Relaxed structures: Fm-3m PbS(100) on I-4 Cu2ZnGeTe4(001)

4 cells of PbS(100) on 2 of Cu2ZnGeTe4(001), with [01-1] along [110]; the film is strained by +0.8% and +0.8% in the plane and +0.0% along its normal. The learned potential PET-MAD placed the film on the substrate, for up to three pairs of terminations. DFT then relaxed up to 6 Å on each side of the interface, with the rest of the substrate held and the rest of the film rigid, and the same atoms of each slab alone.

The interface (16 Cu, 8 Ge, 32 Pb, 32 S, 32 Te and 8 Zn atoms), relaxed in r2SCAN+rVV10:
128
Lattice="5.9938 5.9938 0 -5.9938 5.9938 0 0 0 60.48" pbc="T T F"
Ge 1.368 9.97 7.659
Te 1.425 7.291 7.769
Te 1.09 2.091 7.984
Te -1.075 3.926 7.995
Te -1.348 10.322 7.968
Cu 3.636 6.529 8.78
Cu 2.914 8.94 9.403
Zn 0.06 0.183 9.472
Cu 2.967 3.017 9.479
Zn -0.08 5.886 9.489
Te -1.522 7.536 10.938
Te 1.458 10.464 10.946
Te 1.525 4.445 11.033
Te -1.576 1.617 11.068
Cu 0 2.997 12.51
Ge -2.997 5.994 12.51
Ge 2.997 5.994 12.51
Cu 0 8.991 12.51
Te 1.432 1.493 14.017
Te -1.432 4.501 14.017
Te 1.432 7.486 14.017
Te -1.432 10.495 14.017
Cu 0 0 15.492
Zn -2.997 2.997 15.492
Zn 2.997 2.997 15.492
Cu 0 5.994 15.492
Te -4.501 4.562 16.967
Te 1.493 4.562 16.967
Te -1.493 7.426 16.967
Te 4.501 7.426 16.967
Ge 0 2.997 18.475
Cu -2.997 5.994 18.475
Cu 2.997 5.994 18.475
Ge 0 8.991 18.475
Te -1.565 4.489 19.982
Te 4.429 4.489 19.982
Te -4.429 7.498 19.982
Te 1.565 7.498 19.982
Zn 0 0 21.457
Cu -2.997 2.997 21.457
Cu 2.997 2.997 21.457
Zn 0 5.994 21.457
Te -1.504 1.565 22.932
Te 1.504 4.429 22.932
Te -1.504 7.559 22.932
Te 1.504 10.423 22.932
Cu 0 2.997 24.44
Ge -2.997 5.994 24.44
Ge 2.997 5.994 24.44
Cu 0 8.991 24.44
Te 1.452 1.531 25.935
Te -1.435 4.483 25.944
Te -1.393 10.513 25.873
Te 1.433 7.483 26.001
Cu -5.942 5.95 27.352
Zn -2.893 9.023 27.396
Cu -0.093 5.993 27.481
Zn -2.962 3.065 27.559
Te 1.505 4.507 28.872
Te 4.489 7.321 28.908
Te -1.317 7.675 28.93
Te 1.244 10.371 28.921
Ge 0.886 2.091 29.831
Cu -3.326 6.333 29.95
S -2.546 5.514 31.994
Pb 0.602 5.477 32.027
Pb 3.492 8.367 31.992
S 0.44 2.536 32.122
Pb -2.317 8.488 32.1
Pb 0.498 11.281 32.111
S 3.467 5.493 32.233
S 0.506 8.458 32.26
S -2.455 2.461 34.916
S 0.509 5.429 34.918
S -5.455 5.458 34.983
Pb -2.479 5.452 34.954
Pb 3.51 5.462 34.99
S -2.486 8.427 34.986
Pb 0.546 8.423 35.038
Pb 0.53 2.44 35.085
S 0.528 2.443 38.007
S -2.469 5.44 38.007
Pb 0.528 5.44 38.007
S 3.525 5.44 38.007
Pb -2.469 8.437 38.007
S 0.528 8.437 38.007
Pb 3.525 8.437 38.007
Pb 0.528 11.434 38.007
Pb 0.528 2.443 40.978
Pb -2.469 5.44 40.978
S 0.528 5.44 40.978
Pb 3.525 5.44 40.978
S -2.469 8.437 40.978
Pb 0.528 8.437 40.978
S 3.525 8.437 40.978
S 0.528 11.434 40.978
S 0.528 2.443 43.949
S -2.469 5.44 43.949
Pb 0.528 5.44 43.949
S 3.525 5.44 43.949
Pb -2.469 8.437 43.949
S 0.528 8.437 43.949
Pb 3.525 8.437 43.949
Pb 0.528 11.434 43.949
Pb 0.528 2.443 46.92
Pb -2.469 5.44 46.92
S 0.528 5.44 46.92
Pb 3.525 5.44 46.92
S -2.469 8.437 46.92
Pb 0.528 8.437 46.92
S 3.525 8.437 46.92
S 0.528 11.434 46.92
Pb 0.534 5.439 50.031
Pb -2.463 8.436 50.031
Pb 3.531 8.436 50.031
Pb 0.534 11.433 50.031
S 0.537 2.435 50.068
S -2.46 5.432 50.068
S 3.534 5.432 50.068
S 0.537 8.429 50.068
Pb 0.52 2.443 52.83
Pb -2.477 5.439 52.83
S 0.54 5.42 52.795
Pb 3.516 5.439 52.83
S -2.457 8.417 52.795
Pb 0.52 8.436 52.83
S 3.537 8.417 52.795
S 0.54 11.414 52.795

The strained slab of Fm-3m PbS(100) alone (32 Pb and 32 S atoms), relaxed in r2SCAN+rVV10:
64
Lattice="5.9938 5.9938 0 -5.9938 5.9938 0 0 0 34.56" pbc="T T F"
Pb -2.416 2.49 6.917
Pb 0.487 5.337 6.915
Pb -2.417 8.486 6.917
Pb 0.487 11.336 6.91
S 0.512 2.507 6.954
S -2.393 5.321 6.95
S 3.606 5.328 6.956
S 0.507 8.502 6.955
Pb 0.545 2.423 9.72
Pb -2.456 5.419 9.72
S 0.548 5.421 9.686
Pb 3.538 5.416 9.725
S -2.451 8.402 9.684
Pb 0.541 8.416 9.722
S 3.538 8.403 9.685
S 0.55 11.414 9.683
S 0.539 2.424 12.827
S -2.458 5.421 12.827
Pb 0.539 5.421 12.827
S 3.536 5.421 12.827
Pb -2.458 8.418 12.827
S 0.539 8.418 12.827
Pb 3.536 8.418 12.827
Pb 0.539 11.414 12.827
Pb 0.539 2.424 15.798
Pb -2.458 5.421 15.798
S 0.539 5.421 15.798
Pb 3.536 5.421 15.798
S -2.458 8.418 15.798
Pb 0.539 8.418 15.798
S 3.536 8.418 15.798
S 0.539 11.414 15.798
S 0.539 2.424 18.769
S -2.458 5.421 18.769
Pb 0.539 5.421 18.769
S 3.536 5.421 18.769
Pb -2.458 8.418 18.769
S 0.539 8.418 18.769
Pb 3.536 8.418 18.769
Pb 0.539 11.414 18.769
Pb 0.539 2.424 21.74
Pb -2.458 5.421 21.74
S 0.539 5.421 21.74
Pb 3.536 5.421 21.74
S -2.458 8.418 21.74
Pb 0.539 8.418 21.74
S 3.536 8.418 21.74
S 0.539 11.414 21.74
S 0.548 2.416 24.889
S -2.449 5.412 24.889
Pb 0.545 5.419 24.851
S 3.545 5.412 24.889
Pb -2.452 8.416 24.851
S 0.548 8.409 24.889
Pb 3.541 8.416 24.851
Pb 0.544 11.413 24.851
S 0.551 5.4 27.615
S -2.446 8.397 27.615
S 3.548 8.397 27.615
S 0.551 11.394 27.615
Pb 0.53 2.423 27.65
Pb -2.466 5.42 27.65
Pb 3.527 5.42 27.65
Pb 0.53 8.417 27.65
